Relaxed structures from a DFT study of these cases:
- Hf(NO3)4 adsorbed on a full inhibitor layer of bis(dimethylamino)dimethylsilane (bound by SiMe2(NMe2)2 → SiC6H17N2* + ½ H2; 1.9 per nm²) on bare Ru(0001)
- the reaction Hf(NO3)4 → HfN4O12* (with its ring open) at a full inhibitor layer of bis(dimethylamino)dimethylsilane (bound by SiMe2(NMe2)2 → SiC6H17N2* + ½ H2; 1.9 per nm²) on bare Ru(0001)
- the reaction Hf(NO3)4 → HfN4O12* (with its ring open) at a full inhibitor layer of bis(dimethylamino)dimethylsilane (bound by SiMe2(NMe2)2 → SiC6H17N2* + ½ H2; 1.9 per nm²), less one molecule per cell, on bare Ru(0001)

They can include metastable forms and reference structures, such as a clean host or a free molecule. Learned potentials proposed many of the starting structures, and made any amorphous part.

A slab (C18H51HfN10O12Ru100Si3), relaxed in r2SCAN+rVV10 with the first 50 atoms held:
195
Lattice="13.485 0 0 -6.7425 11.6784 0 0 0 27.5" pbc="T T F"
Ru 0 1.557 6
Ru 2.697 1.557 6
Ru 5.394 1.557 6
Ru 8.091 1.557 6
Ru 10.788 1.557 6
Ru -1.349 3.893 6
Ru 1.348 3.893 6
Ru 4.045 3.893 6
Ru 6.742 3.893 6
Ru 9.439 3.893 6
Ru -2.697 6.229 6
Ru 0 6.229 6
Ru 2.697 6.229 6
Ru 5.394 6.229 6
Ru 8.091 6.229 6
Ru -4.046 8.564 6
Ru -1.349 8.564 6
Ru 1.348 8.564 6
Ru 4.045 8.564 6
Ru 6.742 8.564 6
Ru -5.394 10.9 6
Ru -2.697 10.9 6
Ru 0 10.9 6
Ru 2.697 10.9 6
Ru 5.394 10.9 6
Ru 1.348 0.779 8.126
Ru 4.045 0.779 8.126
Ru 6.742 0.779 8.126
Ru 9.439 0.779 8.126
Ru 12.136 0.779 8.126
Ru 0 3.114 8.126
Ru 2.697 3.114 8.126
Ru 5.394 3.114 8.126
Ru 8.091 3.114 8.126
Ru 10.788 3.114 8.126
Ru -1.349 5.45 8.126
Ru 1.348 5.45 8.126
Ru 4.045 5.45 8.126
Ru 6.742 5.45 8.126
Ru 9.439 5.45 8.126
Ru -2.697 7.786 8.126
Ru 0 7.786 8.126
Ru 2.697 7.786 8.126
Ru 5.394 7.786 8.126
Ru 8.091 7.786 8.126
Ru -4.046 10.121 8.126
Ru -1.349 10.121 8.126
Ru 1.348 10.121 8.126
Ru 4.045 10.121 8.126
Ru 6.742 10.121 8.126
Ru 8.085 1.561 10.24
Ru 10.801 1.559 10.248
Ru 9.441 3.893 10.242
Ru 5.397 6.218 10.248
Ru 8.091 6.228 10.249
Ru -1.352 8.564 10.233
Ru 1.35 8.565 10.227
Ru 6.741 8.568 10.242
Ru -5.398 10.904 10.24
Ru -2.684 10.895 10.231
Ru 5.397 10.904 10.25
Ru -0.009 1.565 10.271
Ru 2.692 1.558 10.257
Ru 5.389 1.562 10.268
Ru -1.345 3.883 10.253
Ru 1.343 3.885 10.276
Ru 4.054 3.894 10.257
Ru 6.73 3.898 10.274
Ru -2.697 6.224 10.257
Ru -0.005 6.228 10.258
Ru 2.703 6.224 10.258
Ru -4.046 8.568 10.254
Ru 4.041 8.562 10.256
Ru 0.004 10.9 10.251
Ru 2.687 10.9 10.252
Ru 9.402 0.75 12.264
Ru 1.352 0.798 12.282
Ru 4.033 0.752 12.311
Ru 6.774 0.787 12.286
Ru 2.679 3.111 12.289
Ru 8.09 3.107 12.272
Ru 10.721 3.089 12.318
Ru 1.355 5.44 12.28
Ru -1.353 5.468 12.302
Ru 4.049 5.487 12.346
Ru 9.449 5.473 12.277
Ru -2.707 7.756 12.288
Ru -0.012 7.83 12.293
Ru 2.678 7.781 12.326
Ru 5.397 7.819 12.266
Ru 8.116 7.816 12.272
Ru -4.05 10.125 12.327
Ru -1.401 10.141 12.342
Ru 1.316 10.097 12.336
Ru 4.058 10.107 12.279
Ru 6.748 10.097 12.274
Ru 12.137 0.729 12.359
Ru -0.012 3.129 12.412
Ru 5.393 3.113 12.376
Ru 6.787 5.496 12.358
O 0.758 8.858 14.029
C -2.561 10.716 14.039
H 4.067 0.148 14.249
H -3.665 10.33 14.159
H -1.776 4.943 14.321
C 10.297 2.813 14.419
N 1.903 8.067 14.36
H 3.217 3.321 14.475
C 4.059 5.771 14.489
N 12.137 0.539 14.593
N 5.317 3.187 14.627
H 9.042 5.699 14.602
N 6.934 5.756 14.591
H 5.987 7.682 14.63
H 7.768 7.701 14.617
H 4.409 10.343 14.649
H 0.772 0.451 14.746
H 9.465 2.136 14.658
N -0.354 3.37 14.683
H -0.089 5.474 14.724
H 4.096 6.84 14.713
H 6.693 10.563 14.723
H 10.053 0.052 14.757
H 6.031 1.234 14.831
H 3.102 5.395 14.841
H 10.066 3.77 14.883
C -0.871 4.742 14.931
H -2.787 7.832 14.893
H 0.429 11.05 14.928
H 3.822 1.741 14.999
H 7.28 2.465 14.978
H 8.241 4.16 15
C 6.88 7.175 15.008
C 3.963 2.813 15.094
C 8.192 5.233 15.135
O 1.384 6.984 15.111
C 4.285 11.352 15.07
C 6.627 11.596 15.101
C 6.249 2.224 15.232
Si 11.839 2.215 15.162
H 1.537 4.072 15.225
Si 5.479 4.891 15.193
H 1.367 2.311 15.318
H -1.061 7.916 15.253
O 2.629 8.769 15.313
C 0.868 3.259 15.502
C -2.049 8.192 15.627
Si -2.173 10.044 15.813
H -1.177 4.885 15.978
C 0.438 11.114 16.018
H 3.788 3.094 16.142
H 6.893 7.265 16.102
H 8.297 5.477 16.2
H 4.303 11.256 16.163
H 6.624 11.552 16.196
H 7.551 0.429 16.305
H 6.134 2.186 16.322
H 1.168 10.388 16.381
H -5.522 9.648 16.49
H 0.644 3.361 16.571
H -2.235 7.668 16.568
N -0.88 10.888 16.579
H 2.005 0.443 16.713
H -4.302 8.407 16.791
N -3.546 10.364 16.812
Hf 2.259 7.487 16.899
C 11.819 2.151 17.037
C 5.778 4.733 17.042
H 3.713 0.697 17.099
O 4.478 7.639 17.094
C -4.612 9.417 17.059
C 2.867 0.025 17.25
O 2.768 5.374 17.219
H 6.734 4.249 17.252
H 10.91 1.647 17.375
H -0.817 1.63 17.486
H -1.686 3.158 17.46
H 5.008 4.146 17.542
H 5.794 5.715 17.518
O 0.302 6.471 17.581
N 4.469 8.827 17.598
O 3.294 9.269 17.831
O 5.472 9.449 17.808
O 0.713 8.541 17.957
C -0.888 11.196 18.005
N -0.103 7.542 18.136
H -4.89 9.412 18.121
H 5.873 0.605 18.172
H 2.621 0.038 18.32
N 2.851 5.438 18.516
H -1.769 10.785 18.493
H -0.006 10.77 18.49
O -1.119 7.649 18.753
O 2.677 6.613 18.978
O 3.074 4.474 19.186

A slab (C18H51HfN10O12Ru100Si3), relaxed in r2SCAN+rVV10 with the first 50 atoms held:
195
Lattice="13.485 0 0 -6.7425 11.6784 0 0 0 27.5" pbc="T T F"
Ru 0 1.557 6
Ru 2.697 1.557 6
Ru 5.394 1.557 6
Ru 8.091 1.557 6
Ru 10.788 1.557 6
Ru -1.349 3.893 6
Ru 1.348 3.893 6
Ru 4.045 3.893 6
Ru 6.742 3.893 6
Ru 9.439 3.893 6
Ru -2.697 6.229 6
Ru 0 6.229 6
Ru 2.697 6.229 6
Ru 5.394 6.229 6
Ru 8.091 6.229 6
Ru -4.046 8.564 6
Ru -1.349 8.564 6
Ru 1.348 8.564 6
Ru 4.045 8.564 6
Ru 6.742 8.564 6
Ru -5.394 10.9 6
Ru -2.697 10.9 6
Ru 0 10.9 6
Ru 2.697 10.9 6
Ru 5.394 10.9 6
Ru 1.348 0.779 8.126
Ru 4.045 0.779 8.126
Ru 6.742 0.779 8.126
Ru 9.439 0.779 8.126
Ru 12.136 0.779 8.126
Ru 0 3.114 8.126
Ru 2.697 3.114 8.126
Ru 5.394 3.114 8.126
Ru 8.091 3.114 8.126
Ru 10.788 3.114 8.126
Ru -1.349 5.45 8.126
Ru 1.348 5.45 8.126
Ru 4.045 5.45 8.126
Ru 6.742 5.45 8.126
Ru 9.439 5.45 8.126
Ru -2.697 7.786 8.126
Ru 0 7.786 8.126
Ru 2.697 7.786 8.126
Ru 5.394 7.786 8.126
Ru 8.091 7.786 8.126
Ru -4.046 10.121 8.126
Ru -1.349 10.121 8.126
Ru 1.348 10.121 8.126
Ru 4.045 10.121 8.126
Ru 6.742 10.121 8.126
Ru 8.08 1.556 10.243
Ru 10.803 1.556 10.246
Ru -1.34 3.888 10.242
Ru 9.442 3.895 10.239
Ru 5.396 6.215 10.25
Ru 8.091 6.224 10.248
Ru -1.354 8.564 10.231
Ru 1.351 8.569 10.232
Ru 6.741 8.565 10.239
Ru -5.397 10.902 10.237
Ru -2.682 10.894 10.229
Ru 5.394 10.898 10.248
Ru -0.009 1.564 10.27
Ru 2.692 1.559 10.26
Ru 5.392 1.562 10.271
Ru 1.342 3.883 10.282
Ru 4.05 3.894 10.257
Ru 6.729 3.899 10.272
Ru -2.699 6.225 10.256
Ru -0.006 6.226 10.263
Ru 2.701 6.222 10.258
Ru -4.046 8.564 10.256
Ru 4.04 8.562 10.256
Ru 0.006 10.904 10.252
Ru 2.688 10.899 10.267
Ru 1.353 0.796 12.281
Ru 4.041 0.75 12.306
Ru 6.762 0.783 12.29
Ru 9.432 0.792 12.306
Ru 2.674 3.114 12.298
Ru 8.083 3.119 12.267
Ru 10.732 3.073 12.288
Ru 1.35 5.433 12.288
Ru -1.355 5.467 12.304
Ru 4.049 5.489 12.346
Ru 9.448 5.47 12.276
Ru -2.709 7.754 12.288
Ru -0.018 7.833 12.289
Ru 2.673 7.776 12.327
Ru 5.399 7.819 12.267
Ru 8.113 7.809 12.272
Ru -4.049 10.122 12.322
Ru -1.402 10.141 12.345
Ru 1.315 10.087 12.338
Ru 4.061 10.101 12.285
Ru 6.752 10.081 12.265
Ru 12.17 0.698 12.359
Ru -0.033 3.129 12.414
Ru 5.382 3.116 12.373
Ru 6.796 5.49 12.366
O 0.742 8.83 14.036
C -2.571 10.725 14.036
H 4.06 0.16 14.243
C 10.128 2.308 14.202
H -3.676 10.346 14.155
H 9.634 1.295 14.298
H -2.118 4.746 14.35
N 1.877 8.027 14.355
H 3.161 3.406 14.507
C 4.087 5.803 14.488
N 12.279 0.462 14.617
H 0.911 0.715 14.621
N 5.268 3.191 14.628
H -0.471 5.468 14.583
H 9.073 5.634 14.623
N 6.962 5.731 14.619
H 6.034 7.666 14.643
H 9.445 2.967 14.739
N -0.535 3.348 14.694
H 4.141 6.871 14.711
H 7.812 7.669 14.652
H 5.942 1.22 14.828
H 3.119 5.445 14.826
H 4.921 10.126 14.759
H 7.088 10.722 14.782
H 3.722 1.78 14.933
C -1.166 4.678 14.905
H -2.907 7.871 14.895
H 0.391 11.058 14.892
H 3.586 11.27 14.888
H 7.217 2.428 14.957
C 6.915 7.152 15.036
C 0.138 0.081 15.078
Si 11.722 2.092 15.1
C 3.902 2.841 15.087
H 8.241 4.127 15.088
O 1.343 6.922 15.073
C 6.184 2.207 15.226
Si 5.482 4.889 15.203
C 8.216 5.207 15.176
H -1.176 7.911 15.243
C 4.624 11.101 15.168
H 1.285 4.208 15.265
O 2.6 8.703 15.33
H 1.25 2.447 15.424
C 0.67 3.355 15.555
C -2.155 8.205 15.628
Si -2.212 10.063 15.815
H -1.377 4.871 15.966
C 0.425 11.099 15.983
H 3.748 3.073 16.149
H 6.913 7.243 16.131
H 0.21 0.147 16.171
H 8.328 5.484 16.232
H 7.538 0.411 16.285
H 6.082 2.169 16.317
H 1.166 10.366 16.311
H 4.703 11.06 16.261
H 0.403 3.474 16.612
H -2.347 7.679 16.565
N -0.879 10.853 16.567
H -4.41 8.527 16.808
N -3.575 10.453 16.806
Hf 2.202 7.392 16.879
H 2.024 0.548 17.031
C 11.516 2.115 16.962
H -5.585 9.826 17.029
H 3.78 0.763 17.057
C 5.77 4.711 17.053
O 4.414 7.561 17.146
H 10.667 1.489 17.248
O 2.724 5.28 17.18
H 11.308 3.125 17.323
H 6.719 4.212 17.26
C -4.564 9.501 17.27
C 2.97 0.098 17.359
H 12.391 1.75 17.506
H 4.99 4.129 17.543
H 5.798 5.689 17.535
O 0.242 6.338 17.514
N 4.376 8.717 17.715
O 0.612 8.413 17.906
O 3.19 9.155 17.896
O 5.366 9.316 18.03
C -0.852 11.113 18.003
N -0.186 7.398 18.072
H 5.897 0.515 18.209
H -4.516 9.37 18.361
H 0.048 10.683 18.448
H 2.952 0.077 18.457
N 2.772 5.322 18.48
H -1.711 10.671 18.502
O -1.208 7.483 18.685
O 2.575 6.486 18.957
O 2.989 4.347 19.138

A slab (C18H51HfN10O12Ru100Si3), relaxed in r2SCAN+rVV10 with the first 50 atoms held:
195
Lattice="13.485 0 0 -6.7425 11.6784 0 0 0 27.5" pbc="T T F"
Ru 0 1.557 6
Ru 2.697 1.557 6
Ru 5.394 1.557 6
Ru 8.091 1.557 6
Ru 10.788 1.557 6
Ru -1.349 3.893 6
Ru 1.348 3.893 6
Ru 4.045 3.893 6
Ru 6.742 3.893 6
Ru 9.439 3.893 6
Ru -2.697 6.229 6
Ru 0 6.229 6
Ru 2.697 6.229 6
Ru 5.394 6.229 6
Ru 8.091 6.229 6
Ru -4.046 8.564 6
Ru -1.349 8.564 6
Ru 1.348 8.564 6
Ru 4.045 8.564 6
Ru 6.742 8.564 6
Ru -5.394 10.9 6
Ru -2.697 10.9 6
Ru 0 10.9 6
Ru 2.697 10.9 6
Ru 5.394 10.9 6
Ru 1.348 0.779 8.126
Ru 4.045 0.779 8.126
Ru 6.742 0.779 8.126
Ru 9.439 0.779 8.126
Ru 12.136 0.779 8.126
Ru 0 3.114 8.126
Ru 2.697 3.114 8.126
Ru 5.394 3.114 8.126
Ru 8.091 3.114 8.126
Ru 10.788 3.114 8.126
Ru -1.349 5.45 8.126
Ru 1.348 5.45 8.126
Ru 4.045 5.45 8.126
Ru 6.742 5.45 8.126
Ru 9.439 5.45 8.126
Ru -2.697 7.786 8.126
Ru 0 7.786 8.126
Ru 2.697 7.786 8.126
Ru 5.394 7.786 8.126
Ru 8.091 7.786 8.126
Ru -4.046 10.121 8.126
Ru -1.349 10.121 8.126
Ru 1.348 10.121 8.126
Ru 4.045 10.121 8.126
Ru 6.742 10.121 8.126
Ru 8.078 1.553 10.237
Ru 10.801 1.553 10.237
Ru -1.335 3.892 10.246
Ru 4.045 3.886 10.243
Ru 9.443 3.894 10.23
Ru 5.404 6.212 10.237
Ru 8.095 6.227 10.244
Ru 1.336 8.569 10.241
Ru 4.043 8.564 10.243
Ru 6.744 8.563 10.239
Ru -5.395 10.904 10.23
Ru -2.68 10.897 10.228
Ru -0.005 10.907 10.246
Ru 2.691 10.901 10.246
Ru 5.397 10.896 10.241
Ru -0.006 1.571 10.267
Ru 2.693 1.565 10.264
Ru 5.397 1.567 10.274
Ru 1.338 3.901 10.307
Ru 6.73 3.9 10.269
Ru -2.693 6.23 10.255
Ru 0.007 6.228 10.307
Ru 2.683 6.217 10.274
Ru -4.043 8.564 10.252
Ru -1.345 8.572 10.254
Ru 12.181 0.695 12.339
Ru 1.349 0.793 12.271
Ru 4.043 0.768 12.308
Ru 6.756 0.787 12.29
Ru 9.431 0.792 12.294
Ru 10.729 3.046 12.275
Ru 2.697 3.114 12.311
Ru 8.08 3.107 12.257
Ru -1.371 5.452 12.314
Ru 4.091 5.496 12.279
Ru 9.453 5.467 12.264
Ru -2.715 7.763 12.287
Ru -0.078 7.814 12.349
Ru 2.74 7.8 12.283
Ru 5.412 7.789 12.267
Ru 8.111 7.806 12.276
Ru -4.051 10.128 12.306
Ru 4.085 10.109 12.263
Ru 6.766 10.08 12.252
Ru -0.045 3.101 12.406
Ru 5.387 3.135 12.385
Ru 1.355 5.499 12.425
Ru 6.816 5.491 12.361
Ru -1.416 10.155 12.37
Ru 1.331 10.174 12.352
N 1.391 9.049 13.977
C -2.659 10.79 14.017
H -2.215 4.553 14.147
H -3.788 10.458 14.112
H 3.997 0.237 14.221
H 9.613 1.128 14.249
C 10.088 2.158 14.157
C 4.339 6.075 14.296
O 1.364 5.954 14.426
O 2.527 8.452 14.411
H 3.111 3.791 14.45
H 4.586 7.131 14.473
N 12.293 0.361 14.573
H 0.924 0.642 14.555
N -0.622 3.224 14.643
N 5.184 3.321 14.634
H -0.615 5.338 14.58
H 9.178 5.355 14.627
N 7.091 5.669 14.626
H 3.306 5.943 14.611
O 0.361 8.459 14.574
H 3.489 2.063 14.741
H 9.391 2.772 14.725
H 8.135 7.502 14.665
H 4.974 10.011 14.666
H 8.172 3.899 14.829
C -1.321 4.526 14.801
H 7.124 10.643 14.752
H 3.617 11.139 14.842
H 0.106 11.226 14.837
H 6.389 7.678 14.906
H -3.438 8.092 14.893
C 0.163 0.005 15.028
H 7.018 2.344 15.042
C 3.763 3.088 14.996
H 5.596 1.317 15.07
Si 11.674 1.957 15.068
C 8.268 4.943 15.1
C 7.247 7.052 15.135
C 4.662 10.972 15.102
Si 5.514 5.014 15.172
H -1.719 7.861 15.163
C 5.973 2.299 15.342
H 1.17 4.078 15.29
H 1.113 2.316 15.472
C 0.545 3.237 15.563
C -2.623 8.281 15.604
H -1.671 4.693 15.825
Si -2.432 10.128 15.807
C 0.207 11.151 15.923
Hf 1.606 7.085 15.992
H 0.253 0.095 16.117
H 3.571 3.249 16.062
H 0.971 10.404 16.137
H 8.392 5.033 16.187
H 7.405 7.042 16.221
H 4.754 10.897 16.19
H 7.329 0.429 16.308
H 5.893 2.405 16.432
H -2.852 7.757 16.532
N -1.056 10.831 16.547
H 0.226 3.368 16.602
O 3.759 7.523 16.585
O 2.462 5.202 16.835
N -3.78 10.658 16.766
H 3.727 0.928 16.916
C 11.446 1.963 16.924
O -0.141 5.974 16.925
H -4.767 8.81 16.909
C 5.617 4.972 17.038
O 2.374 9.082 17.06
H 1.979 0.808 17.189
H 10.586 1.343 17.19
O -0.038 8.079 17.235
N 3.561 8.657 17.16
H 11.25 2.971 17.301
C 2.943 0.308 17.35
H 6.569 4.567 17.389
H 5.514 5.985 17.432
C -4.718 9.767 17.422
H -5.73 10.191 17.428
H 12.31 1.579 17.471
H 4.824 4.377 17.492
N -0.617 6.992 17.549
O 4.446 9.244 17.733
C -0.95 10.87 18
N 2.431 5.493 18.098
O 1.989 6.65 18.339
O -1.523 6.915 18.333
H -0.072 10.313 18.337
H 5.883 0.228 18.354
H 3.11 0.279 18.436
H -4.443 9.578 18.47
H -1.825 10.421 18.47
O 2.794 4.708 18.935

A slab (C12H34HfN8O12Ru100Si2), relaxed in r2SCAN+rVV10 with the first 50 atoms held:
169
Lattice="13.485 0 0 -6.7425 11.6784 0 0 0 25" pbc="T T F"
Ru 0 1.557 6
Ru 2.697 1.557 6
Ru 5.394 1.557 6
Ru 8.091 1.557 6
Ru 10.788 1.557 6
Ru -1.349 3.893 6
Ru 1.348 3.893 6
Ru 4.045 3.893 6
Ru 6.742 3.893 6
Ru 9.439 3.893 6
Ru -2.697 6.229 6
Ru 0 6.229 6
Ru 2.697 6.229 6
Ru 5.394 6.229 6
Ru 8.091 6.229 6
Ru -4.046 8.564 6
Ru -1.349 8.564 6
Ru 1.348 8.564 6
Ru 4.045 8.564 6
Ru 6.742 8.564 6
Ru -5.394 10.9 6
Ru -2.697 10.9 6
Ru 0 10.9 6
Ru 2.697 10.9 6
Ru 5.394 10.9 6
Ru 1.348 0.779 8.126
Ru 4.045 0.779 8.126
Ru 6.742 0.779 8.126
Ru 9.439 0.779 8.126
Ru 12.136 0.779 8.126
Ru 0 3.114 8.126
Ru 2.697 3.114 8.126
Ru 5.394 3.114 8.126
Ru 8.091 3.114 8.126
Ru 10.788 3.114 8.126
Ru -1.349 5.45 8.126
Ru 1.348 5.45 8.126
Ru 4.045 5.45 8.126
Ru 6.742 5.45 8.126
Ru 9.439 5.45 8.126
Ru -2.697 7.786 8.126
Ru 0 7.786 8.126
Ru 2.697 7.786 8.126
Ru 5.394 7.786 8.126
Ru 8.091 7.786 8.126
Ru -4.046 10.121 8.126
Ru -1.349 10.121 8.126
Ru 1.348 10.121 8.126
Ru 4.045 10.121 8.126
Ru 6.742 10.121 8.126
Ru 8.095 1.556 10.24
Ru 5.398 6.217 10.249
Ru -1.358 8.555 10.221
Ru 1.351 8.556 10.249
Ru 6.754 8.572 10.246
Ru -5.397 10.903 10.236
Ru -2.719 10.913 10.247
Ru 0.007 10.912 10.229
Ru -0.005 1.555 10.275
Ru 2.69 1.552 10.253
Ru 5.392 1.563 10.252
Ru 10.799 1.562 10.255
Ru -1.342 3.876 10.261
Ru 1.347 3.891 10.256
Ru 4.059 3.894 10.263
Ru 6.729 3.907 10.272
Ru 9.448 3.894 10.259
Ru -2.69 6.216 10.261
Ru -0.004 6.224 10.257
Ru 2.701 6.224 10.262
Ru 8.093 6.231 10.26
Ru -4.044 8.576 10.252
Ru 4.037 8.568 10.26
Ru 2.697 10.896 10.255
Ru 5.394 10.899 10.253
Ru -1.282 10.141 12.234
Ru 1.39 0.762 12.287
Ru 4.035 0.788 12.291
Ru 6.764 0.783 12.267
Ru 9.406 0.76 12.272
Ru 2.698 3.089 12.276
Ru 8.1 3.122 12.271
Ru -1.348 5.46 12.296
Ru 1.338 5.482 12.279
Ru 4.014 5.453 12.343
Ru 9.447 5.461 12.286
Ru -2.713 7.766 12.33
Ru 0.001 7.812 12.315
Ru 2.703 7.785 12.3
Ru 5.387 7.815 12.28
Ru 8.1 7.805 12.268
Ru 1.307 10.113 12.332
Ru 4.037 10.089 12.281
Ru 6.747 10.106 12.286
Ru 12.125 0.726 12.375
Ru 0.025 3.101 12.383
Ru 5.405 3.088 12.38
Ru 10.753 3.124 12.354
Ru 6.764 5.508 12.385
Ru -4.016 10.117 12.487
O -0.183 9.339 13.819
N -3.204 9.71 14.223
H 7.745 3.163 14.401
H 5.316 7.486 14.428
O -2.706 8.446 14.377
C 10.534 3.108 14.498
C 3.784 5.416 14.481
N 11.988 0.536 14.623
N -0.022 3.119 14.646
N 5.644 3.069 14.624
H 9.839 0.453 14.655
H 7.091 1.531 14.726
H -1.062 4.979 14.684
N 6.679 5.835 14.66
H 7.044 7.919 14.657
H 3.917 10.558 14.66
H 9.634 2.588 14.835
H 2.951 4.782 14.792
H 0.7 5.113 14.778
H 6.147 10.325 14.804
H 4.844 1.127 14.867
H 1.461 1.613 14.903
H 2.025 3.272 14.941
H 10.482 4.123 14.905
H 3.551 6.405 14.893
H -6.189 11.657 14.868
C 6.993 2.596 14.97
H 8.687 6.409 14.951
C 6.252 7.224 14.955
C 3.966 11.589 15.044
H 3.681 2.43 15.095
C -0.163 4.521 15.103
O -2.606 10.463 15.107
Si 11.982 2.251 15.187
H 8.394 4.696 15.245
Si 5.331 4.758 15.19
C 6.304 11.344 15.185
C 4.705 2.13 15.286
C 1.217 2.613 15.256
C 7.975 5.687 15.368
O 1.181 8.175 15.639
Hf -0.911 9.148 15.699
H 7.219 2.718 16.037
O -1.212 6.977 15.969
H 6.057 7.367 16.027
O 0.421 10.937 15.956
H 3.887 11.539 16.137
H -0.228 4.585 16.195
H 6.253 11.313 16.28
H 4.885 2.087 16.366
H 1.167 2.627 16.352
H 7.863 5.895 16.438
N -2.225 7.068 16.767
N 1.306 8.103 16.909
N -0.202 11.409 16.988
C 12.008 2.215 17.059
C 5.356 4.7 17.062
O -2.829 6.098 17.143
O -2.509 8.261 17.091
O -1.235 10.741 17.301
H 11.1 1.73 17.426
H 4.416 4.28 17.429
H -0.624 1.7 17.507
H -1.499 3.234 17.451
H 6.17 4.111 17.49
H 5.423 5.707 17.478
O 2.263 7.626 17.457
O 0.305 8.6 17.544
O 6.911 0.712 17.574

A slab (C12H34HfN8O12Ru100Si2), relaxed in r2SCAN+rVV10 with the first 50 atoms held:
169
Lattice="13.485 0 0 -6.7425 11.6784 0 0 0 25" pbc="T T F"
Ru 0 1.557 6
Ru 2.697 1.557 6
Ru 5.394 1.557 6
Ru 8.091 1.557 6
Ru 10.788 1.557 6
Ru -1.349 3.893 6
Ru 1.348 3.893 6
Ru 4.045 3.893 6
Ru 6.742 3.893 6
Ru 9.439 3.893 6
Ru -2.697 6.229 6
Ru 0 6.229 6
Ru 2.697 6.229 6
Ru 5.394 6.229 6
Ru 8.091 6.229 6
Ru -4.046 8.564 6
Ru -1.349 8.564 6
Ru 1.348 8.564 6
Ru 4.045 8.564 6
Ru 6.742 8.564 6
Ru -5.394 10.9 6
Ru -2.697 10.9 6
Ru 0 10.9 6
Ru 2.697 10.9 6
Ru 5.394 10.9 6
Ru 1.348 0.779 8.126
Ru 4.045 0.779 8.126
Ru 6.742 0.779 8.126
Ru 9.439 0.779 8.126
Ru 12.136 0.779 8.126
Ru 0 3.114 8.126
Ru 2.697 3.114 8.126
Ru 5.394 3.114 8.126
Ru 8.091 3.114 8.126
Ru 10.788 3.114 8.126
Ru -1.349 5.45 8.126
Ru 1.348 5.45 8.126
Ru 4.045 5.45 8.126
Ru 6.742 5.45 8.126
Ru 9.439 5.45 8.126
Ru -2.697 7.786 8.126
Ru 0 7.786 8.126
Ru 2.697 7.786 8.126
Ru 5.394 7.786 8.126
Ru 8.091 7.786 8.126
Ru -4.046 10.121 8.126
Ru -1.349 10.121 8.126
Ru 1.348 10.121 8.126
Ru 4.045 10.121 8.126
Ru 6.742 10.121 8.126
Ru 5.396 1.558 10.245
Ru 8.088 1.558 10.244
Ru 10.802 1.562 10.248
Ru 9.446 3.894 10.249
Ru -0.008 6.221 10.237
Ru 5.405 6.217 10.248
Ru 1.341 8.561 10.242
Ru 6.75 8.567 10.249
Ru 2.699 10.908 10.244
Ru 5.395 10.902 10.248
Ru -0.008 1.56 10.269
Ru 2.688 1.559 10.257
Ru -1.343 3.885 10.255
Ru 1.345 3.886 10.262
Ru 4.059 3.89 10.253
Ru 6.732 3.902 10.273
Ru -2.691 6.233 10.269
Ru 2.7 6.225 10.251
Ru 8.087 6.228 10.259
Ru -4.044 8.566 10.253
Ru -1.345 8.567 10.251
Ru 4.042 8.569 10.254
Ru -5.399 10.901 10.252
Ru -2.695 10.9 10.253
Ru 0.003 10.892 10.265
Ru 1.372 0.772 12.284
Ru 4.007 0.772 12.278
Ru 6.773 0.779 12.277
Ru 9.41 0.774 12.261
Ru 2.679 3.103 12.277
Ru 8.103 3.118 12.274
Ru 10.739 3.124 12.326
Ru -1.365 5.474 12.296
Ru 1.35 5.46 12.268
Ru 4.012 5.457 12.334
Ru 9.443 5.475 12.293
Ru -2.714 7.764 12.299
Ru 2.722 7.781 12.266
Ru 5.391 7.814 12.277
Ru 8.129 7.819 12.285
Ru -4.084 10.139 12.298
Ru -1.4 10.146 12.325
Ru 1.363 10.115 12.341
Ru 4.051 10.095 12.275
Ru 6.749 10.097 12.291
Ru 12.124 0.741 12.371
Ru 0.008 3.12 12.406
Ru 5.4 3.085 12.365
Ru 6.758 5.487 12.383
Ru 0.038 7.788 12.392
N 0.35 8.439 14.208
O -1.671 10.255 14.294
C 10.391 3.094 14.439
O 1.112 9.483 14.352
H -1.319 5.094 14.538
C 3.772 5.479 14.472
H 5.487 7.52 14.479
N 11.993 0.599 14.61
N 5.449 3.005 14.596
N 6.673 5.732 14.638
H 4.029 10.541 14.632
H 9.856 0.385 14.662
H 4.363 1.195 14.739
H 9.506 2.529 14.749
H 3.37 2.663 14.678
H 7.544 2.729 14.669
N -0.183 3.276 14.695
H 7.246 7.767 14.717
H 0.594 0.195 14.844
H 6.589 1.241 14.76
H 2.879 4.937 14.789
H 0.439 5.303 14.763
H 6.293 10.46 14.828
H 10.287 4.1 14.857
H 8.745 6.038 14.875
H 3.646 6.498 14.856
C 6.387 7.143 14.992
C 4.017 11.567 15.034
H 1.373 1.899 15.141
C 4.282 2.235 15.084
C 6.64 2.29 15.09
C -0.427 4.698 15.051
Si 11.858 2.311 15.174
H 8.217 4.383 15.216
Si 5.28 4.72 15.166
C 6.373 11.498 15.182
H 1.797 3.606 15.268
C 7.952 5.427 15.319
O -0.302 8.116 15.27
C 1.016 2.875 15.458
O -3.108 7.806 15.755
Hf -1.768 9.541 16.041
O -3.8 10.55 15.983
H -0.59 4.826 16.129
H 6.22 7.258 16.073
H 3.956 11.493 16.127
H 4.239 2.211 16.179
H 6.698 2.293 16.184
H 6.344 11.492 16.277
H 7.895 5.677 16.384
H 0.82 2.867 16.537
N -2.569 7.027 16.652
O -2.926 5.881 16.784
O -1.353 11.62 16.839
C 11.79 2.267 17.046
C 5.332 4.653 17.039
N -4.077 10.367 17.227
O -1.659 7.565 17.333
O 0.002 10.025 17.293
H 10.828 1.853 17.359
H -1.656 3.283 17.446
H 6.189 4.115 17.449
H 4.428 4.177 17.425
N -0.245 11.28 17.391
H -0.911 1.683 17.531
H 5.349 5.663 17.455
O -5.108 10.736 17.727
O 7.237 0.384 17.92
O -3.164 9.757 17.873
